Relaxed crystal structures

NaTi2SbO6 (P4mm), relaxed in r2SCAN+U:
{"group": "P4mm", "cell": {"a": 5.356, "c": 4.464}, "sites": [["Na", "1a", 0, 0, 0], ["Ti", "2c", 0.5, 0, 0.4473], ["Sb", "1b", 0.5, 0.5, 0.0734], ["O", "2c", 0.5, 0, 0.83], ["O", "4d", 0.2605, 0.2605, 0.324]]}

NaTi2O4 (P2/m), relaxed in r2SCAN+U:
{"group": "P2/m", "cell": {"a": 5.201, "b": 3.035, "c": 5.793, "beta": 107.97}, "sites": [["Na", "1a", 0, 0, 0], ["Ti", "1f", 0, 0.5, 0.5], ["Ti", "1g", 0.5, 0, 0.5], ["O", "2m", 0.2228, 0, 0.68], ["O", "2n", 0.7526, 0.5, 0.6894]]}

NaCrTiO4 (P21/m), relaxed in r2SCAN+U:
{"group": "P2_1/m", "cell": {"a": 5.081, "b": 5.895, "c": 5.848, "beta": 105.59}, "sites": [["Na", "2e", 0.1806, 0.25, 0.5003], ["Cr", "2e", -0.0061, 0.25, -0.0104], ["Ti", "2b", 0.5, 0, 0], ["O", "2e", 0.3848, 0.25, 0.1757], ["O", "2e", 0.402, 0.75, 0.1841], ["O", "4f", 0.8854, 0.0032, 0.1837]]}

NaCrTi2O6 (Cm), relaxed in r2SCAN+U:
{"group": "Cm", "cell": {"a": 5.117, "b": 8.847, "c": 5.926, "beta": 106.46}, "sites": [["Na", "2a", 0.167, 0, 0.5], ["Cr", "2a", -0.0086, 0, -0.0162], ["Ti", "4b", -0.0005, 0.3328, 0.0033], ["O", "2a", 0.3845, 0, 0.1726], ["O", "4b", 0.3887, 0.3349, 0.1719], ["O", "2a", 0.5913, 0, 0.8204], ["O", "4b", 0.6128, 0.3308, 0.8205]]}

Na2Al2Ti2O7 (P1), relaxed in r2SCAN+U:
{"group": "P1", "cell": {"a": 5.096, "b": 5.108, "c": 6.659, "alpha": 89.45, "beta": 88.61, "gamma": 60.09}, "sites": [["Na", "1a", 0, 0, 0], ["Na", "1a", 0.335, 0.3331, 0.0714], ["Al", "1a", 0.7017, 0.6741, 0.7836], ["Al", "1a", 0.7042, 0.6756, 0.2915], ["Ti", "1a", 0.0313, 0.0182, 0.5312], ["Ti", "1a", 0.3735, 0.3321, 0.5437], ["O", "1a", 0.0291, 0.6795, 0.6895], ["O", "1a", 0.0308, 0.3359, 0.3634], ["O", "1a", 0.3568, 0.0037, 0.7274], ["O", "1a", 0.3684, 0.6707, 0.3526], ["O", "1a", 0.6828, 0.0198, 0.3634], ["O", "1a", 0.6933, 0.3406, 0.7282], ["O", "1a", 0.7657, 0.6776, 0.0362]]}

Na2Ga2Al2O7 (P1), no spin, relaxed in r2SCAN+U:
{"group": "P1", "cell": {"a": 4.997, "b": 4.998, "c": 6.566, "alpha": 90, "beta": 90.03, "gamma": 59.99}, "sites": [["Na", "1a", 0, 0, 0], ["Na", "1a", 0.3329, 0.3341, 0.0804], ["Al", "1a", 0.684, 0.6702, 0.7789], ["Al", "1a", 0.6838, 0.6705, 0.3013], ["Ga", "1a", 0.0165, 0.0034, 0.5328], ["Ga", "1a", 0.3498, 0.3367, 0.5474], ["O", "1a", 0.0253, 0.674, 0.7074], ["O", "1a", 0.0275, 0.3272, 0.3712], ["O", "1a", 0.3362, 0.0122, 0.7134], ["O", "1a", 0.3401, 0.6677, 0.3653], ["O", "1a", 0.6772, 0.0177, 0.3705], ["O", "1a", 0.6841, 0.3258, 0.7129], ["O", "1a", 0.7047, 0.6712, 0.0401]]}

Na2Zn2Ti2O7 (P1), relaxed in r2SCAN+U:
{"group": "P1", "cell": {"a": 5.134, "b": 5.143, "c": 7.047, "alpha": 89.83, "beta": 90.49, "gamma": 59.91}, "sites": [["Na", "1a", 0, 0, 0], ["Na", "1a", 0.3217, 0.3577, 0.1832], ["Zn", "1a", 0.7086, 0.674, 0.8345], ["Zn", "1a", 0.6992, 0.685, 0.3462], ["Ti", "1a", 0.0366, 0.0105, 0.5626], ["Ti", "1a", 0.3703, 0.3417, 0.6193], ["O", "1a", 0.0687, 0.6871, 0.7378], ["O", "1a", 0.0686, 0.3194, 0.4411], ["O", "1a", 0.3356, 0.0405, 0.7517], ["O", "1a", 0.3387, 0.6802, 0.4277], ["O", "1a", 0.689, 0.0586, 0.4365], ["O", "1a", 0.7084, 0.3113, 0.7502], ["O", "1a", 0.8074, 0.6821, 0.0915]]}

NaCoTi2O6 (Cm), no spin, relaxed in r2SCAN+U:
{"group": "Cm", "cell": {"a": 5.04, "b": 8.73, "c": 5.828, "beta": 103.4}, "sites": [["Na", "2a", 0.167, 0, 0.5], ["Co", "2a", 0.0251, 0, -0.0042], ["Ti", "4b", 0.031, 0.3331, 0.0049], ["O", "2a", 0.3974, 0, 0.1767], ["O", "4b", 0.412, 0.3379, 0.1771], ["O", "2a", 0.6433, 0, 0.8253], ["O", "4b", 0.6473, 0.3357, 0.826]]}

Na2TiO3 (C2/m), relaxed in r2SCAN+U:
{"group": "C2/m", "cell": {"a": 5.317, "b": 9.203, "c": 5.663, "beta": 108.79}, "sites": [["Ti", "4g", 0, 0.3322, 0], ["Na", "2a", 0, 0, 0], ["Na", "2d", 0, 0.5, 0.5], ["Na", "4h", 0, 0.1577, 0.5], ["O", "4i", 0.6933, 0, 0.2048], ["O", "8j", 0.2573, 0.1886, 0.2033]]}

NaTi2MoO6 (Cm), relaxed in r2SCAN+U:
{"group": "Cm", "cell": {"a": 5.251, "b": 9.055, "c": 6.017, "beta": 107.25}, "sites": [["Na", "2a", 0.167, 0, 0.5], ["Mo", "2a", -0.0244, 0, -0.0239], ["Ti", "4b", -0.013, 0.3324, 0.0032], ["O", "2a", 0.3873, 0, 0.1715], ["O", "4b", 0.3711, 0.3277, 0.172], ["O", "2a", 0.5573, 0, 0.8177], ["O", "4b", 0.608, 0.3212, 0.8174]]}

NaTiMoO4 (P2/m), relaxed in r2SCAN+U:
{"group": "P2/m", "cell": {"a": 5.381, "b": 3.023, "c": 5.826, "beta": 107.28}, "sites": [["Na", "1a", 0, 0, 0], ["Ti", "1f", 0, 0.5, 0.5], ["Mo", "1g", 0.5, 0, 0.5], ["O", "2m", 0.2071, 0, 0.6818], ["O", "2n", 0.2399, 0.5, 0.3048]]}

NaCrTiO4 (P21/m), relaxed in LDA:
{"group": "P2_1/m", "cell": {"a": 4.926, "b": 5.755, "c": 5.749, "beta": 105.15}, "sites": [["Na", "2e", 0.181, 0.25, 0.5017], ["Cr", "2e", -0.007, 0.25, -0.0097], ["Ti", "2b", 0.5, 0, 0], ["O", "2e", 0.3837, 0.25, 0.1801], ["O", "2e", 0.3998, 0.75, 0.1896], ["O", "4f", 0.892, 0.0028, 0.1892]]}

NaCrTiO4 (P2/m), relaxed in LDA:
{"group": "P2/m", "cell": {"a": 4.904, "b": 2.907, "c": 5.778, "beta": 108.97}, "sites": [["Na", "1a", 0, 0, 0], ["Ti", "1f", 0, 0.5, 0.5], ["Cr", "1g", 0.5, 0, 0.5], ["O", "2m", 0.2331, 0, 0.6876], ["O", "2n", 0.2605, 0.5, 0.3089]]}
